Relaxed surfaces of Ca3V2O7 (Cmc21)

Miller indices refer to the conventional cell with roughly a = 19.3 Å, b = 5.4 Å, c = 5.3 Å. A slab's termination, or an adsorbate's site, needn't be the most stable one. Unless it was free, the lattice is the bulk crystal's, which may come from another functional.

A (100) slab with H2O added as an adsorbate (12 Ca, 2 H, 29 O and 8 V atoms), relaxed in r2SCAN+U with the first 20 atoms held:
51
Lattice="7.6421 0 0 0.0088 7.6719 0 0 0 22.4621" pbc="T T F"
O 6.923 0.718 6.295
O 2.603 1.151 6.296
O 3.085 4.537 6.296
O 6.407 5.026 6.289
Ca 4.557 6.404 6.548
Ca 0.781 2.555 6.554
Ca 4.443 2.681 6.553
Ca 0.644 6.538 6.553
O 4.68 0.553 7.878
O 6.274 2.786 7.865
O 0.849 4.39 7.869
O 2.46 6.614 7.871
V 2.751 0.841 8.103
V 6.558 0.853 8.081
V 2.735 4.687 8.089
V 6.569 4.685 8.059
O 0.862 1.164 8.392
O 3.06 2.784 8.386
O 4.68 5.003 8.386
O 6.897 6.623 8.386
O 2.979 0.553 10.002
O 6.212 1.105 9.964
Ca 1.041 2.946 9.973
Ca 4.785 3.03 9.986
O 6.8 4.412 9.992
O 2.51 4.88 9.969
Ca 1.004 6.708 9.977
Ca 4.862 6.71 9.991
O 0.783 1.151 11.572
O 3.089 2.762 11.604
O 4.709 5.016 11.605
O 6.896 6.654 11.565
V 6.576 0.907 11.772
V 2.776 0.839 11.889
V 2.799 4.663 11.947
V 6.569 4.714 11.913
O 0.904 4.417 12.06
O 2.524 6.598 12.105
O 4.762 0.569 12.179
O 6.302 2.786 12.17
Ca 0.766 2.644 13.433
Ca 0.705 6.561 13.408
O 2.471 1.142 13.599
Ca 4.454 2.505 13.613
Ca 4.582 6.437 13.607
O 3.132 4.484 13.713
O 6.526 5.058 13.681
O 7.115 0.756 13.851
H 6.329 0.704 14.465
O 4.876 0.624 15.096
H 4.853 0.619 16.054

A (100) slab with H2O added as an adsorbate (12 Ca, 2 H, 29 O and 8 V atoms), relaxed in r2SCAN+U with the first 20 atoms held:
51
Lattice="7.6421 0 0 0.0088 7.6719 0 0 0 22.4621" pbc="T T F"
O 6.923 0.718 6.295
O 2.603 1.151 6.296
O 3.085 4.537 6.296
O 6.407 5.026 6.289
Ca 4.557 6.404 6.548
Ca 0.781 2.555 6.554
Ca 4.443 2.681 6.553
Ca 0.644 6.538 6.553
O 4.68 0.553 7.878
O 6.274 2.786 7.865
O 0.849 4.39 7.869
O 2.46 6.614 7.871
V 2.751 0.841 8.103
V 6.558 0.853 8.081
V 2.735 4.687 8.089
V 6.569 4.685 8.059
O 0.862 1.164 8.392
O 3.06 2.784 8.386
O 4.68 5.003 8.386
O 6.897 6.623 8.386
O 3.025 0.503 9.978
O 6.317 1.085 9.983
Ca 0.925 2.906 9.969
Ca 4.845 2.94 9.962
O 6.749 4.472 9.996
O 2.417 4.905 9.963
Ca 4.944 6.716 10.015
Ca 0.97 6.792 9.983
O 3.057 2.768 11.526
O 0.906 1.159 11.562
O 6.94 6.652 11.598
O 4.582 4.968 11.714
V 2.782 0.822 11.841
V 2.739 4.665 11.78
V 6.615 0.833 11.92
V 6.582 4.719 11.987
O 4.732 0.52 12.114
O 6.316 2.84 12.067
O 0.902 4.421 12.118
O 2.496 6.565 12.144
Ca 0.94 2.582 13.429
Ca 4.528 2.583 13.402
O 2.693 1.128 13.609
Ca 4.353 6.469 13.606
Ca 0.741 6.636 13.6
O 6.968 0.843 13.684
O 6.397 5.144 13.69
O 2.965 4.148 13.84
H 2.71 4.834 14.516
O 2.468 6.275 15.146
H 2.46 6.325 16.101

A (100) slab with H2O added as an adsorbate (12 Ca, 2 H, 29 O and 8 V atoms), relaxed in r2SCAN+U with the first 20 atoms held:
51
Lattice="7.6421 0 0 0.0088 7.6719 0 0 0 22.4621" pbc="T T F"
O 6.923 0.718 6.295
O 2.603 1.151 6.296
O 3.085 4.537 6.296
O 6.407 5.026 6.289
Ca 4.557 6.404 6.548
Ca 0.781 2.555 6.554
Ca 4.443 2.681 6.553
Ca 0.644 6.538 6.553
O 4.68 0.553 7.878
O 6.274 2.786 7.865
O 0.849 4.39 7.869
O 2.46 6.614 7.871
V 2.751 0.841 8.103
V 6.558 0.853 8.081
V 2.735 4.687 8.089
V 6.569 4.685 8.059
O 0.862 1.164 8.392
O 3.06 2.784 8.386
O 4.68 5.003 8.386
O 6.897 6.623 8.386
O 2.993 0.57 9.987
O 6.275 1.061 9.992
Ca 1.024 2.908 9.99
Ca 4.802 2.967 9.98
O 6.799 4.411 9.982
O 2.458 4.909 9.978
Ca 4.855 6.727 9.994
Ca 0.986 6.802 9.992
O 0.865 1.17 11.592
O 3.07 2.792 11.586
O 4.678 4.984 11.587
O 6.891 6.62 11.595
V 2.765 0.857 11.895
V 6.556 0.86 11.871
V 2.737 4.7 11.88
V 6.58 4.686 11.861
O 4.678 0.543 12.118
O 6.282 2.772 12.088
O 0.858 4.391 12.072
O 2.454 6.632 12.103
Ca 0.745 2.586 13.44
Ca 4.479 2.787 13.432
Ca 0.631 6.507 13.436
Ca 4.587 6.352 13.494
O 6.934 0.713 13.691
O 2.588 1.216 13.692
O 3.061 4.561 13.673
O 6.425 4.956 13.669
H 5.547 0.685 14.615
H 3.871 0.799 14.645
O 4.703 0.544 15.144

A (100) slab with H2O added as an adsorbate (12 Ca, 2 H, 29 O and 8 V atoms), relaxed in r2SCAN+U with the first 20 atoms held:
51
Lattice="7.6421 0 0 0.0088 7.6719 0 0 0 22.4621" pbc="T T F"
O 6.923 0.718 6.295
O 2.603 1.151 6.296
O 3.085 4.537 6.296
O 6.407 5.026 6.289
Ca 4.557 6.404 6.548
Ca 0.781 2.555 6.554
Ca 4.443 2.681 6.553
Ca 0.644 6.538 6.553
O 4.68 0.553 7.878
O 6.274 2.786 7.865
O 0.849 4.39 7.869
O 2.46 6.614 7.871
V 2.751 0.841 8.103
V 6.558 0.853 8.081
V 2.735 4.687 8.089
V 6.569 4.685 8.059
O 0.862 1.164 8.392
O 3.06 2.784 8.386
O 4.68 5.003 8.386
O 6.897 6.623 8.386
O 3.025 0.506 9.965
O 6.306 1.059 10.016
Ca 0.955 2.946 9.975
Ca 4.837 2.974 9.964
O 6.761 4.456 9.974
O 2.433 4.91 9.972
Ca 4.915 6.706 9.994
Ca 0.957 6.767 9.999
O 3.068 2.776 11.513
O 0.958 1.169 11.602
O 4.643 5.009 11.615
O 6.887 6.644 11.628
V 2.762 0.876 11.78
V 2.731 4.708 11.856
V 6.549 4.73 11.926
V 6.551 0.845 11.953
O 6.299 2.792 12.074
O 0.804 4.44 12.059
O 2.46 6.651 12.141
O 4.629 0.588 12.204
Ca 0.769 2.681 13.439
Ca 4.483 2.777 13.401
O 2.941 4.425 13.605
Ca 4.351 6.368 13.611
Ca 0.697 6.468 13.589
O 7.005 0.766 13.671
O 6.32 4.975 13.71
O 2.63 1.427 13.823
H 2.576 0.638 14.435
O 2.523 6.867 15.09
H 2.511 6.872 16.048

A (100) slab with NH3 added as an adsorbate (12 Ca, 3 H, 1 N, 28 O and 8 V atoms), relaxed in r2SCAN+U with the first 20 atoms held:
52
Lattice="7.6421 0 0 0.0088 7.6719 0 0 0 22.4621" pbc="T T F"
O 6.923 0.718 6.295
O 2.603 1.151 6.296
O 3.085 4.537 6.296
O 6.407 5.026 6.289
Ca 4.557 6.404 6.548
Ca 0.781 2.555 6.554
Ca 4.443 2.681 6.553
Ca 0.644 6.538 6.553
O 4.68 0.553 7.878
O 6.274 2.786 7.865
O 0.849 4.39 7.869
O 2.46 6.614 7.871
V 2.751 0.841 8.103
V 6.558 0.853 8.081
V 2.735 4.687 8.089
V 6.569 4.685 8.059
O 0.862 1.164 8.392
O 3.06 2.784 8.386
O 4.68 5.003 8.386
O 6.897 6.623 8.386
O 2.98 0.565 9.984
O 6.255 1.063 9.993
Ca 1.047 2.912 9.986
Ca 4.793 2.973 9.978
O 6.809 4.405 9.985
O 2.483 4.91 9.969
Ca 4.837 6.728 9.991
Ca 0.991 6.784 9.983
O 0.852 1.156 11.578
O 3.056 2.783 11.582
O 4.689 4.986 11.587
O 6.873 6.623 11.577
V 6.575 4.681 11.847
V 2.74 0.848 11.9
V 6.544 0.859 11.868
V 2.746 4.696 11.914
O 4.642 0.569 12.13
O 6.274 2.781 12.081
O 0.88 4.402 12.052
O 2.474 6.626 12.12
Ca 0.702 2.599 13.408
Ca 4.457 2.689 13.398
Ca 0.622 6.544 13.397
Ca 4.662 6.385 13.483
O 6.884 0.711 13.663
O 2.508 1.218 13.705
O 3.112 4.53 13.679
O 6.49 4.962 13.669
H 3.189 0.32 15.141
N 3.812 7.346 15.676
H 4.376 0.225 16.304
H 3.235 6.748 16.254

A (100) slab with NH3 added as an adsorbate (12 Ca, 3 H, 1 N, 28 O and 8 V atoms), relaxed in r2SCAN+U with the first 20 atoms held:
52
Lattice="7.6421 0 0 0.0088 7.6719 0 0 0 22.4621" pbc="T T F"
O 6.923 0.718 6.295
O 2.603 1.151 6.296
O 3.085 4.537 6.296
O 6.407 5.026 6.289
Ca 4.557 6.404 6.548
Ca 0.781 2.555 6.554
Ca 4.443 2.681 6.553
Ca 0.644 6.538 6.553
O 4.68 0.553 7.878
O 6.274 2.786 7.865
O 0.849 4.39 7.869
O 2.46 6.614 7.871
V 2.751 0.841 8.103
V 6.558 0.853 8.081
V 2.735 4.687 8.089
V 6.569 4.685 8.059
O 0.862 1.164 8.392
O 3.06 2.784 8.386
O 4.68 5.003 8.386
O 6.897 6.623 8.386
O 2.961 0.56 9.988
O 6.271 1.065 9.983
Ca 1.054 2.901 9.99
Ca 4.796 2.971 9.982
O 6.829 4.409 9.984
O 2.468 4.91 9.978
Ca 4.837 6.741 9.973
Ca 0.983 6.78 9.996
O 0.852 1.156 11.6
O 3.064 2.788 11.582
O 4.691 5 11.556
O 6.863 6.621 11.583
V 6.578 4.674 11.841
V 2.748 0.844 11.914
V 6.554 0.853 11.857
V 2.747 4.689 11.914
O 4.654 0.561 12.076
O 6.282 2.779 12.062
O 0.891 4.394 12.095
O 2.47 6.62 12.163
Ca 0.713 2.569 13.423
Ca 4.494 2.675 13.416
Ca 4.673 6.402 13.391
Ca 0.581 6.522 13.478
O 6.834 0.719 13.669
O 2.591 1.231 13.699
O 3.19 4.528 13.684
O 6.441 4.95 13.656
H 2.657 5.763 15.034
H 2.512 7.461 15.031
N 2.173 6.578 15.438
H 2.288 6.591 16.44

A (100) slab with NH3 added as an adsorbate (12 Ca, 3 H, 1 N, 28 O and 8 V atoms), relaxed in r2SCAN+U with the first 20 atoms held:
52
Lattice="7.6421 0 0 0.0088 7.6719 0 0 0 22.4621" pbc="T T F"
O 6.923 0.718 6.295
O 2.603 1.151 6.296
O 3.085 4.537 6.296
O 6.407 5.026 6.289
Ca 4.557 6.404 6.548
Ca 0.781 2.555 6.554
Ca 4.443 2.681 6.553
Ca 0.644 6.538 6.553
O 4.68 0.553 7.878
O 6.274 2.786 7.865
O 0.849 4.39 7.869
O 2.46 6.614 7.871
V 2.751 0.841 8.103
V 6.558 0.853 8.081
V 2.735 4.687 8.089
V 6.569 4.685 8.059
O 0.862 1.164 8.392
O 3.06 2.784 8.386
O 4.68 5.003 8.386
O 6.897 6.623 8.386
O 2.992 0.569 10.018
O 6.338 1.05 9.967
Ca 0.961 2.89 10.005
Ca 4.844 2.919 9.98
O 6.793 4.407 9.976
O 2.398 4.923 9.964
Ca 0.949 6.834 9.998
Ca 4.905 6.753 9.978
O 4.659 5 11.536
O 0.896 1.152 11.6
O 3.054 2.871 11.619
O 6.906 6.597 11.625
V 2.753 4.703 11.776
V 2.75 0.84 11.926
V 6.611 0.827 11.946
V 6.593 4.668 11.875
O 4.717 0.566 12.075
O 6.314 2.754 12.068
O 0.867 4.384 12.146
O 2.493 6.555 12.177
Ca 4.562 2.717 13.443
Ca 4.614 6.419 13.416
Ca 0.767 2.607 13.601
O 6.292 4.925 13.632
Ca 0.621 6.337 13.607
O 6.946 0.671 13.705
O 2.703 1.208 13.664
O 3.248 4.55 13.84
H 2.428 4.543 14.399
N 0.961 4.456 15.286
H 7.604 4.537 15.469
H 1.387 4.419 16.209

A (100) slab (12 Ca, 28 O and 8 V atoms), relaxed in r2SCAN+U with the first 20 atoms held:
48
Lattice="7.6421 0 0 0.0088 7.6719 0 0 0 22.4621" pbc="T T F"
O 6.923 0.718 6.295
O 2.603 1.151 6.296
O 3.085 4.537 6.296
O 6.407 5.026 6.289
Ca 4.557 6.404 6.548
Ca 0.781 2.555 6.554
Ca 4.443 2.681 6.553
Ca 0.644 6.538 6.553
O 4.68 0.553 7.878
O 6.274 2.786 7.865
O 0.849 4.39 7.869
O 2.46 6.614 7.871
V 2.751 0.841 8.103
V 6.558 0.853 8.081
V 2.735 4.687 8.089
V 6.569 4.685 8.059
O 0.862 1.164 8.392
O 3.06 2.784 8.386
O 4.68 5.003 8.386
O 6.897 6.623 8.386
O 2.975 0.571 9.978
O 6.268 1.069 9.991
Ca 1.038 2.905 9.986
Ca 4.797 2.97 9.983
O 6.812 4.402 9.99
O 2.469 4.9 9.974
Ca 4.842 6.738 9.982
Ca 0.992 6.789 9.985
O 0.852 1.165 11.584
O 3.07 2.787 11.588
O 4.688 5.004 11.575
O 6.887 6.622 11.579
V 2.743 0.848 11.909
V 6.549 0.853 11.87
V 2.744 4.687 11.903
V 6.578 4.677 11.858
O 4.66 0.555 12.099
O 6.271 2.78 12.1
O 0.874 4.386 12.087
O 2.46 6.619 12.102
Ca 0.717 2.565 13.422
Ca 4.461 2.684 13.421
Ca 4.627 6.395 13.415
Ca 0.625 6.531 13.413
O 6.882 0.7 13.672
O 2.566 1.184 13.682
O 3.126 4.555 13.676
O 6.447 4.99 13.668

A (010) slab (36 Ca, 84 O and 24 V atoms), relaxed in r2SCAN+U with the first 48 atoms held:
144
Lattice="10.8348 0 0 5.4141 18.912 0 0 0 22.8134" pbc="T T F"
O 3.741 2.086 10.224
O 9.158 2.086 10.224
O 4.073 7.849 10.216
O 9.49 7.849 10.216
O 4.072 11.063 10.216
O 9.49 11.063 10.216
O 9.155 16.826 10.225
O 14.573 16.826 10.225
O 5.186 0 11.044
O 10.603 0 11.044
O 2.61 5.735 11.08
O 8.027 5.735 11.08
O 8.026 13.177 11.08
O 13.443 13.177 11.08
Ca 2.729 0 11.449
Ca 8.146 0 11.449
V 5.242 1.884 11.394
V 10.659 1.884 11.394
Ca 5.095 5.973 11.35
Ca 10.512 5.973 11.35
V 2.535 7.574 11.41
V 7.953 7.574 11.41
Ca 5.436 9.456 11.367
Ca 10.853 9.456 11.367
V 7.952 11.338 11.409
V 13.37 11.338 11.409
Ca 5.094 12.939 11.35
Ca 10.512 12.939 11.35
V 5.239 17.027 11.394
V 10.656 17.027 11.394
Ca 2.383 3.484 11.454
Ca 7.8 3.484 11.454
Ca 7.797 15.428 11.454
Ca 13.215 15.428 11.454
O 5.348 3.72 11.738
O 10.765 3.72 11.738
O 5.346 15.19 11.738
O 10.763 15.19 11.738
O 7.926 9.455 11.77
O 13.343 9.455 11.77
O 1.358 1.599 12.598
O 6.775 1.599 12.598
O 6.44 7.356 12.592
O 11.858 7.356 12.592
O 6.44 11.555 12.592
O 11.857 11.555 12.592
O 6.772 17.312 12.598
O 12.189 17.312 12.598
O 9.732 1.719 7.699
O 4.333 1.758 7.673
O 3.627 7.576 7.67
O 9.068 7.592 7.663
O 3.454 11.385 7.684
O 8.876 11.366 7.682
O 9.708 17.194 7.702
O 15.149 17.161 7.674
O 5.479 9.557 8.245
O 10.922 9.563 8.239
O 2.313 3.606 8.347
O 7.78 3.636 8.327
O 7.757 15.281 8.328
O 13.123 15.321 8.34
V 2.858 1.897 8.629
V 8.274 1.92 8.628
Ca 5.431 3.494 8.589
Ca 10.811 3.501 8.641
V 4.944 11.262 8.634
V 10.366 11.259 8.637
Ca 5.407 15.4 8.591
Ca 10.786 15.394 8.639
V 8.259 16.982 8.627
V 13.685 17.004 8.622
O 2.425 0.051 8.686
V 5.007 7.608 8.67
V 10.438 7.638 8.673
Ca 7.842 9.511 8.658
Ca 13.28 9.514 8.666
O 13.259 18.894 8.686
Ca 5.504 0.028 8.774
Ca 2.383 5.913 8.786
Ca 7.843 5.932 8.79
Ca 7.759 12.97 8.782
Ca 13.167 12.986 8.783
O 5.375 13.088 8.807
O 10.785 13.087 8.802
Ca 5.496 18.887 8.774
O 5.378 5.771 8.896
O 10.772 5.769 8.904
O 6.764 7.808 9.809
O 12.178 7.808 9.801
O 6.48 2.019 9.907
O 6.472 16.908 9.884
O 1.013 1.999 9.977
O 6.79 11.097 9.984
O 12.207 11.101 9.983
O 11.838 16.918 9.958
O 3.735 11.462 12.837
O 9.148 11.475 12.841
O 4.042 1.649 12.948
O 9.522 1.667 12.876
O 3.748 7.435 12.906
O 9.162 7.425 12.917
O 9.517 17.238 12.86
O 14.879 17.245 12.934
O 8.141 3.646 13.95
O 2.568 3.699 13.897
O 13.4 15.213 13.921
Ca 4.93 3.508 14.033
Ca 10.644 3.538 13.999
Ca 2.805 9.46 14.034
Ca 8.174 9.46 14.039
O 8.154 15.26 13.963
Ca 10.633 15.335 14.01
Ca 4.921 15.375 14.04
O 5.136 9.482 14.114
O 10.508 9.483 14.122
Ca 10.58 18.887 14.065
Ca 16 18.904 14.056
V 2.283 1.702 14.172
V 7.658 1.901 14.171
Ca 2.645 5.936 14.174
Ca 8.116 5.935 14.202
V 5.538 7.502 14.19
V 10.956 7.526 14.193
V 10.974 11.33 14.174
V 5.553 11.359 14.173
Ca 8.128 12.948 14.207
Ca 13.489 12.947 14.18
V 7.651 16.995 14.174
V 13.1 17.189 14.178
O 8.198 0.017 14.511
O 5.004 5.801 14.463
O 10.448 5.819 14.487
O 10.456 13.03 14.515
O 5.006 13.052 14.485
O 8.2 18.863 14.52
O 6.249 1.898 15.138
O 6.97 7.695 15.134
O 12.388 7.74 15.125
O 7.04 11.205 15.117
O 12.462 11.162 15.109
O 6.234 16.992 15.134
O 0.89 1.879 15.157
O 11.692 17.008 15.151

A (010) slab (36 Ca, 84 O and 24 V atoms), relaxed in r2SCAN+U with the first 48 atoms held:
144
Lattice="10.8348 0 0 5.4141 18.912 0 0 0 22.8134" pbc="T T F"
O 3.741 2.086 8.965
O 9.158 2.086 8.965
O 4.073 7.849 8.957
O 9.49 7.849 8.957
O 4.072 11.063 8.957
O 9.49 11.063 8.957
O 9.155 16.826 8.966
O 14.573 16.826 8.966
O 5.186 0 9.785
O 10.603 0 9.785
O 2.61 5.735 9.821
O 8.027 5.735 9.821
O 8.026 13.177 9.821
O 13.443 13.177 9.821
V 5.242 1.884 10.135
V 10.659 1.884 10.135
Ca 5.095 5.973 10.091
Ca 10.512 5.973 10.091
Ca 5.436 9.456 10.108
Ca 10.853 9.456 10.108
Ca 5.094 12.939 10.091
Ca 10.512 12.939 10.091
V 5.239 17.027 10.135
V 10.656 17.027 10.135
Ca 2.729 0 10.19
Ca 8.146 0 10.19
Ca 2.383 3.484 10.195
Ca 7.8 3.484 10.195
V 2.535 7.574 10.151
V 7.953 7.574 10.151
V 7.952 11.338 10.15
V 13.37 11.338 10.15
Ca 7.797 15.428 10.195
Ca 13.215 15.428 10.195
O 5.348 3.72 10.479
O 10.765 3.72 10.479
O 7.926 9.455 10.511
O 13.343 9.455 10.511
O 5.346 15.19 10.479
O 10.763 15.19 10.479
O 1.358 1.599 11.339
O 6.775 1.599 11.339
O 6.44 7.356 11.333
O 11.858 7.356 11.333
O 6.44 11.555 11.333
O 11.857 11.555 11.333
O 6.772 17.312 11.339
O 12.189 17.312 11.339
O 4.35 1.741 6.444
O 9.766 1.746 6.44
O 3.63 7.579 6.41
O 9.047 7.58 6.411
O 3.461 11.366 6.42
O 8.878 11.366 6.42
O 9.662 17.172 6.418
O 15.078 17.17 6.419
O 5.492 9.555 6.986
O 10.908 9.554 6.987
O 2.333 3.599 7.075
O 7.745 3.602 7.077
O 7.733 15.258 7.097
O 13.147 15.256 7.1
O 2.412 0.05 7.436
O 7.835 0.055 7.437
V 2.854 1.879 7.383
V 8.272 1.883 7.382
Ca 5.409 3.489 7.358
Ca 10.833 3.49 7.354
V 5.01 7.61 7.412
V 10.428 7.608 7.412
Ca 7.853 9.5 7.404
Ca 13.27 9.5 7.405
V 10.363 11.25 7.374
V 4.945 11.251 7.374
Ca 5.378 15.378 7.355
Ca 10.792 15.377 7.358
V 8.244 16.962 7.364
V 13.659 16.959 7.366
Ca 0.066 0 7.517
Ca 2.403 5.907 7.526
Ca 7.817 5.908 7.525
Ca 7.751 12.96 7.527
Ca 13.168 12.959 7.529
Ca 10.905 18.91 7.517
O 5.368 5.769 7.631
O 10.788 5.77 7.629
O 5.368 13.085 7.554
O 10.784 13.084 7.554
O 6.762 7.8 8.55
O 12.179 7.8 8.551
O 6.451 16.907 8.61
O 11.865 16.915 8.601
O 1.024 2.005 8.721
O 6.446 2.009 8.73
O 6.791 11.093 8.726
O 12.207 11.091 8.726
O 4.093 1.651 11.592
O 9.505 1.666 11.595
O 3.734 11.465 11.578
O 9.152 11.471 11.582
O 3.745 7.43 11.656
O 9.158 7.427 11.651
O 9.474 17.227 11.705
O 14.887 17.25 11.7
O 13.408 15.208 12.634
O 8.128 3.639 12.718
O 2.616 3.652 12.7
O 8.121 15.219 12.672
Ca 10.599 0.016 12.817
Ca 4.978 3.504 12.757
Ca 10.557 3.534 12.752
Ca 2.8 9.459 12.776
Ca 8.177 9.459 12.78
Ca 10.635 15.344 12.771
Ca 4.966 15.372 12.779
Ca 10.57 18.901 12.817
V 2.241 1.749 12.933
V 7.655 1.885 12.91
Ca 2.657 5.928 12.926
Ca 8.102 5.944 12.939
V 5.534 7.503 12.93
V 10.96 7.524 12.937
O 5.131 9.484 12.853
O 10.515 9.48 12.865
V 10.976 11.333 12.916
V 5.552 11.357 12.912
Ca 8.128 12.941 12.947
Ca 13.496 12.952 12.919
V 7.701 16.993 12.885
V 13.121 17.192 12.914
O 5.011 5.801 13.209
O 10.437 5.825 13.232
O 10.461 13.039 13.248
O 5.011 13.055 13.228
O 8.212 0.039 13.265
O 2.776 0.06 13.257
O 0.79 1.907 13.888
O 6.225 1.876 13.869
O 6.968 7.704 13.873
O 12.394 7.727 13.869
O 7.037 11.197 13.858
O 12.46 11.167 13.853
O 6.308 17.004 13.872
O 11.738 17.011 13.906

A (100) slab with CO added as an adsorbate (1 C, 12 Ca, 29 O and 8 V atoms), relaxed in r2SCAN+U with the first 20 atoms held:
50
Lattice="7.6421 0 0 0.0088 7.6719 0 0 0 22.4621" pbc="T T F"
O 6.923 0.718 6.295
O 2.603 1.151 6.296
O 3.085 4.537 6.296
O 6.407 5.026 6.289
Ca 4.557 6.404 6.548
Ca 0.781 2.555 6.554
Ca 4.443 2.681 6.553
Ca 0.644 6.538 6.553
O 4.68 0.553 7.878
O 6.274 2.786 7.865
O 0.849 4.39 7.869
O 2.46 6.614 7.871
V 2.751 0.841 8.103
V 6.558 0.853 8.081
V 2.735 4.687 8.089
V 6.569 4.685 8.059
O 0.862 1.164 8.392
O 3.06 2.784 8.386
O 4.68 5.003 8.386
O 6.897 6.623 8.386
O 2.99 0.572 9.981
O 6.284 1.066 9.981
Ca 1.022 2.899 9.981
Ca 4.803 2.941 9.981
O 6.802 4.401 9.984
O 2.452 4.907 9.984
Ca 4.858 6.744 9.982
Ca 0.98 6.809 9.992
O 0.859 1.17 11.571
O 3.063 2.793 11.574
O 4.685 4.991 11.588
O 6.868 6.615 11.591
V 6.571 4.668 11.846
V 6.551 0.846 11.9
V 2.738 0.85 11.903
V 2.735 4.684 11.879
O 4.677 0.555 12.102
O 6.283 2.781 12.11
O 0.839 4.391 12.083
O 2.444 6.625 12.093
Ca 0.744 2.568 13.421
Ca 4.457 2.707 13.446
Ca 4.587 6.393 13.419
Ca 0.622 6.485 13.428
O 6.937 0.696 13.666
O 2.594 1.19 13.671
O 3.059 4.564 13.667
O 6.409 5.001 13.703
C 5.751 3.611 15.681
O 6.289 4.113 16.542

A (100) slab with CO added as an adsorbate (1 C, 12 Ca, 29 O and 8 V atoms), relaxed in r2SCAN+U with the first 20 atoms held:
50
Lattice="7.6421 0 0 0.0088 7.6719 0 0 0 22.4621" pbc="T T F"
O 6.923 0.718 6.295
O 2.603 1.151 6.296
O 3.085 4.537 6.296
O 6.407 5.026 6.289
Ca 4.557 6.404 6.548
Ca 0.781 2.555 6.554
Ca 4.443 2.681 6.553
Ca 0.644 6.538 6.553
O 4.68 0.553 7.878
O 6.274 2.786 7.865
O 0.849 4.39 7.869
O 2.46 6.614 7.871
V 2.751 0.841 8.103
V 6.558 0.853 8.081
V 2.735 4.687 8.089
V 6.569 4.685 8.059
O 0.862 1.164 8.392
O 3.06 2.784 8.386
O 4.68 5.003 8.386
O 6.897 6.623 8.386
O 6.863 4.457 9.949
O 2.97 0.592 9.979
O 6.261 0.97 10.037
Ca 1.108 2.891 10.02
Ca 4.77 2.949 9.974
O 2.484 4.913 9.966
Ca 4.749 6.742 9.983
Ca 0.996 6.804 10.039
O 0.848 1.119 11.577
O 3.089 2.787 11.601
O 4.717 5.023 11.562
V 6.636 4.655 11.723
V 6.582 0.905 11.923
O 6.272 2.862 11.936
V 2.766 4.713 11.946
O 6.854 6.528 11.926
V 2.747 0.886 11.953
O 0.861 4.385 12.075
O 2.477 6.632 12.113
O 4.65 0.591 12.192
Ca 4.535 2.669 13.48
Ca 4.764 6.348 13.467
O 6.869 0.988 13.68
O 2.431 1.167 13.718
Ca 0.745 2.83 13.688
O 3.135 4.521 13.654
Ca 0.844 6.912 13.675
O 6.107 4.305 14.099
C 6.811 5.27 14.673
O 0.341 4.939 15.041

A (100) slab with CO added as an adsorbate (1 C, 12 Ca, 29 O and 8 V atoms), relaxed in r2SCAN+U with the first 20 atoms held:
50
Lattice="7.6421 0 0 0.0088 7.6719 0 0 0 22.4621" pbc="T T F"
O 6.923 0.718 6.295
O 2.603 1.151 6.296
O 3.085 4.537 6.296
O 6.407 5.026 6.289
Ca 4.557 6.404 6.548
Ca 0.781 2.555 6.554
Ca 4.443 2.681 6.553
Ca 0.644 6.538 6.553
O 4.68 0.553 7.878
O 6.274 2.786 7.865
O 0.849 4.39 7.869
O 2.46 6.614 7.871
V 2.751 0.841 8.103
V 6.558 0.853 8.081
V 2.735 4.687 8.089
V 6.569 4.685 8.059
O 0.862 1.164 8.392
O 3.06 2.784 8.386
O 4.68 5.003 8.386
O 6.897 6.623 8.386
O 2.984 0.573 9.979
O 6.277 1.067 9.985
Ca 1.033 2.9 9.983
Ca 4.797 2.949 9.982
O 6.808 4.4 9.988
O 2.46 4.905 9.981
Ca 4.848 6.743 9.981
Ca 0.986 6.801 9.991
O 0.854 1.167 11.574
O 3.062 2.79 11.579
O 4.69 4.994 11.583
O 6.869 6.617 11.589
V 6.574 4.669 11.842
V 6.551 0.849 11.887
V 2.739 0.85 11.907
V 2.739 4.683 11.891
O 4.669 0.559 12.101
O 6.281 2.781 12.109
O 0.85 4.391 12.085
O 2.45 6.623 12.093
Ca 0.728 2.566 13.422
Ca 4.459 2.694 13.448
Ca 4.606 6.396 13.414
Ca 0.624 6.503 13.424
O 6.918 0.695 13.668
O 2.578 1.188 13.674
O 3.086 4.566 13.668
O 6.425 5 13.697
C 5.785 3.602 15.668
O 6.364 4.077 16.518

A (100) slab with CO added as an adsorbate (1 C, 12 Ca, 29 O and 8 V atoms), relaxed in r2SCAN+U with the first 20 atoms held:
50
Lattice="7.6421 0 0 0.0088 7.6719 0 0 0 22.4621" pbc="T T F"
O 6.923 0.718 6.295
O 2.603 1.151 6.296
O 3.085 4.537 6.296
O 6.407 5.026 6.289
Ca 4.557 6.404 6.548
Ca 0.781 2.555 6.554
Ca 4.443 2.681 6.553
Ca 0.644 6.538 6.553
O 4.68 0.553 7.878
O 6.274 2.786 7.865
O 0.849 4.39 7.869
O 2.46 6.614 7.871
V 2.751 0.841 8.103
V 6.558 0.853 8.081
V 2.735 4.687 8.089
V 6.569 4.685 8.059
O 0.862 1.164 8.392
O 3.06 2.784 8.386
O 4.68 5.003 8.386
O 6.897 6.623 8.386
O 2.983 0.563 9.98
O 6.279 1.068 9.983
Ca 1.025 2.906 9.984
Ca 4.802 2.959 9.981
O 6.804 4.409 9.99
O 2.459 4.902 9.979
Ca 4.855 6.739 9.983
Ca 0.985 6.796 9.987
O 0.859 1.165 11.577
O 3.063 2.786 11.579
O 4.681 5 11.584
O 6.884 6.623 11.585
V 2.746 0.849 11.899
V 6.556 0.855 11.881
V 2.742 4.691 11.89
V 6.571 4.681 11.862
O 4.671 0.565 12.092
O 6.278 2.782 12.094
O 0.867 4.396 12.088
O 2.465 6.617 12.11
Ca 0.744 2.573 13.419
Ca 4.46 2.684 13.416
Ca 4.603 6.414 13.431
Ca 0.63 6.522 13.419
O 6.908 0.708 13.668
O 2.581 1.18 13.675
O 3.106 4.531 13.683
O 6.436 4.985 13.677
C 4.651 5.298 15.921
O 4.735 4.393 16.592
